Relaxed structures from a DFT study of a regular O atom near the interface of amorphous Al2O3 on amorphous In3GaZn2O8

They can include metastable forms and reference structures, such as a clean host or a free molecule. Learned potentials proposed many of the starting structures, and made any amorphous part.

A reaction's end (Al52Ga10HIn30O158Zn20, charge +1), relaxed in HSE06:
271
Lattice="11 0 0 0 11 0 0 0 26.1985" pbc="T T T"
O 0.314 10.08 0.195
O 7.522 9.438 0.27
In 8.27 3.519 0.38
In 2.551 3.754 0.632
O 5.501 7.183 0.619
Zn 3.558 0.37 0.737
Zn 6.883 0.194 0.755
Ga 5.726 5.283 1.041
In 3.422 7.52 0.96
O 9.176 5.187 1.079
O 1.315 7.723 1.097
In 9.373 9.087 1.104
O 5.991 3.22 1.16
In 0.057 6.04 1.393
O 3.847 5.231 1.456
Zn 0.066 2.382 1.602
O 9.195 2.255 1.707
O 3.274 9.691 1.712
O 3.326 2.045 1.915
Zn 1.338 9.749 1.931
O 1.071 3.939 2.26
O 5.865 0.037 2.44
O 9.513 7.468 2.423
O 0.897 0.793 2.583
O 8.897 10.474 2.619
In 5.428 2.039 2.747
Zn 8.42 5.739 2.782
O 6.431 5.77 2.797
H 4.935 7.042 2.829
O 4.044 7.395 3.019
Zn 4.085 4.846 3.364
Ga 10.374 0.069 3.531
Ga 2.378 1.566 3.482
Zn 8.915 2.682 3.549
In 4.357 9.586 3.521
O 0.677 6.493 3.585
O 0.305 9.428 3.634
O 7.215 1.889 3.946
O 9.456 4.482 4.042
Ga 10.291 7.714 4.119
O 4.804 3.335 4.183
O 6.169 8.9 4.217
In 7.331 10.655 4.207
O 3.536 0.368 4.311
In 0.677 4.423 4.277
Zn 2.416 7.048 4.349
O 10.072 1.457 4.638
O 2.794 5.223 4.78
In 6.549 6.91 4.759
O 1.8 2.599 4.894
O 8.632 7.125 5.024
O 3.025 8.669 5.151
Zn 1.272 9.471 5.374
In 6.349 2.819 5.631
O 8.872 10.148 5.642
O 6.914 4.964 5.715
O 10.922 8.076 5.885
O 6.364 0.482 6.005
Zn 4.337 0.532 6.079
In 9.035 4.898 6.101
In 3.079 3.912 6.312
O 0.228 4.854 6.259
O 5.15 6.873 6.289
In 9.212 1.017 6.531
Zn 1.186 1.589 6.533
O 4.526 2.42 6.631
O 8.14 2.908 6.767
In 8.979 8.384 6.886
O 1.19 10.648 6.856
Zn 0.427 6.562 7.081
In 3.928 8.251 7.119
Zn 5.867 5.405 7.338
O 10.622 2.101 7.471
O 9.413 6.346 7.646
O 4.344 10.269 7.59
O 2.14 2.787 7.796
O 1.85 7.752 7.842
O 7.204 8.692 7.926
In 6.484 10.725 8.008
O 4.157 4.708 8.106
Ga 0.974 9.453 8.212
O 8.403 0.529 8.439
In 4.029 2.502 8.724
O 10.231 9.051 8.731
O 5.979 1.686 8.938
In 7.788 2.755 8.874
O 6.834 4.792 8.939
In 0.372 2.97 9.155
O 4.411 8.002 9.21
Zn 8.656 5.562 9.268
O 9.438 3.807 9.742
Zn 2.276 7.502 9.817
In 6.575 8.106 9.835
O 1.86 9.609 9.825
In 4.005 10.059 9.861
O 3.329 1.007 9.98
In 4.794 5.21 10.072
O 6.125 10.134 10.145
In 9.242 0.113 10.282
O 10.924 1.233 10.299
Ga 10.152 8.043 10.327
O 1.792 3.772 10.414
O 8.505 7.18 10.395
O 0.523 6.903 10.623
Zn 1.582 0.406 10.669
O 4.592 3.254 10.719
Zn 5.935 1.644 10.943
O 7.954 1.694 10.925
O 3.198 6.324 11.06
O 5.997 6.513 11.137
O 9.831 9.5 11.507
Ga 2.962 2.833 11.595
In 9.167 3.005 11.938
In 1.39 5.343 11.866
O 3.722 9.535 12.014
Zn 7.834 6.44 12.164
O 2.097 1.357 12.302
In 4.475 7.485 12.302
O 10.818 4.012 12.455
O 7.926 4.581 12.646
O 5.335 1.222 12.704
O 6.209 8.549 12.742
Zn 5.495 10.334 12.836
O 2.891 4.16 12.856
O 10.012 1.408 13.292
Ga 9.905 8.978 13.308
O 8.676 7.603 13.512
Ga 0.833 1.462 13.595
O 0.606 8.399 13.738
In 2.45 9.452 13.658
O 0.861 5.695 14.014
O 3.391 7.539 14.01
Ga 5.897 2.045 14.219
Al 10.943 4.239 14.182
O 5.664 3.887 14.268
Al 7.491 4.231 14.317
O 7.708 2.429 14.447
Zn 3.832 4.479 14.403
In 7.112 8.527 14.611
O 1.342 10.972 14.552
O 0.925 2.895 14.741
O 6.345 10.477 14.693
O 9.404 9.951 14.823
Al 0.724 7.111 14.957
O 9.438 4.497 15.088
In 9.14 1.096 15.213
O 7.264 5.709 15.385
O 3.048 9.398 15.726
O 5.245 1.592 15.942
O 4.032 5.79 15.918
O 10.182 7.278 15.866
Al 3.619 7.648 15.857
Al 8.954 5.989 15.977
O 5.604 7.698 15.956
O 1.9 6.899 16.219
Al 6.14 0.084 16.308
O 3 3.548 16.28
Al 9.746 8.985 16.309
Al 1.807 10.548 16.258
Al 5.745 5.878 16.413
Al 1.21 2.662 16.505
O 8.059 8.496 16.629
O 10.372 2.085 16.685
Al 2.36 5.213 16.699
O 7.821 0.43 16.792
O 2.04 1.164 16.875
O 0.27 9.747 16.927
Al 4.529 2.892 16.959
O 0.634 4.34 17.029
O 5.715 4.208 17.239
Al 9.761 3.616 17.369
O 5.481 9.871 17.402
Al 6.515 8.299 17.496
O 8.878 5.202 17.564
O 8.025 2.926 17.815
O 3.825 7.779 17.862
O 6.599 6.438 17.975
Al 7.247 4.492 18.118
O 2.564 10.291 18.217
Al 7.896 1.273 18.337
Al 4.056 9.434 18.327
O 2.519 5.332 18.449
O 4.179 2.063 18.453
Al 2.521 1.165 18.704
Al 0.808 9.657 18.664
O 1.407 2.606 18.796
Al 2.67 6.994 18.939
Al 1.074 4.405 19.072
O 6.444 0.663 19.162
O 10.183 3.534 19.171
O 1.297 8.041 19.163
O 6.783 8.582 19.252
O 10.121 9.134 19.26
O 9.301 0.931 19.36
Al 10.861 1.892 19.523
O 0.017 5.795 19.451
O 0.752 0.243 19.554
Al 7.183 6.853 19.692
O 7.463 4.787 19.875
Al 9.406 5.082 19.934
Al 10.629 7.481 19.897
Al 5.04 1.598 19.962
O 8.894 6.851 20.024
O 4.495 9.421 20.124
Al 9.443 10.397 20.243
Al 6.34 10.057 20.268
O 3.32 0.93 20.398
O 3.403 6.821 20.532
O 1.81 4.356 20.896
O 5.902 6.45 20.877
O 5.858 2.901 20.965
O 7.932 10.257 21.051
O 0.409 1.945 21.266
Al 6.103 4.698 21.313
Al 4.789 7.829 21.255
Al 0.905 0.232 21.446
O 5.538 0.43 21.384
Al 3.753 10.529 21.466
O 9.794 4.678 21.623
Al 2.906 5.548 21.635
O 0.102 7.479 21.613
O 2.034 9.876 21.552
O 10.362 10.45 21.725
O 6.108 8.854 21.966
Al 1.335 3.142 22.075
O 4.321 4.636 22.233
Al 6.458 1.756 22.281
Al 1.645 8.198 22.369
Al 0.063 5.802 22.502
O 3.58 8.316 22.542
Al 7.505 9.622 22.632
O 8.117 2.335 22.693
O 7.135 4.889 22.833
O 1.839 6.354 22.787
O 2.716 2.452 23.009
Al 8.781 4.138 22.974
O 0.602 4.089 23.323
O 3.939 10.95 23.283
O 0.959 0.451 23.427
Al 10.38 10.025 23.41
Al 4.097 3.433 23.512
O 8.909 8.93 23.462
O 7.005 0.122 23.574
O 5.536 2.408 23.691
O 9.772 5.929 23.752
O 0.663 8.835 23.841
Al 2.597 0.885 23.853
O 4.953 6.496 24.131
Al 8.457 1.485 24.233
Al 6.487 5.782 24.232
Al 4.096 7.97 24.16
Al 5.371 10.85 24.325
Al 9.185 7.412 24.402
O 9.774 0.338 24.552
O 9.303 3.404 24.602
O 7.498 7.122 24.843
O 5.332 9.145 24.814
Al 0.039 3.85 24.945
Al 0.481 0.614 25.323
O 3.977 3.421 25.305
O 2.745 8.117 25.27
O 2.303 0.634 25.529
Al 5.664 2.624 25.589
O 6.538 4.625 25.579
Al 0.937 8.445 25.591
O 7.422 1.807 25.653
O 5.163 0.786 25.834
O 0.419 2.332 25.838
O 10.193 7.79 25.799
Al 6.479 8.214 25.801
O 0.969 4.942 25.982
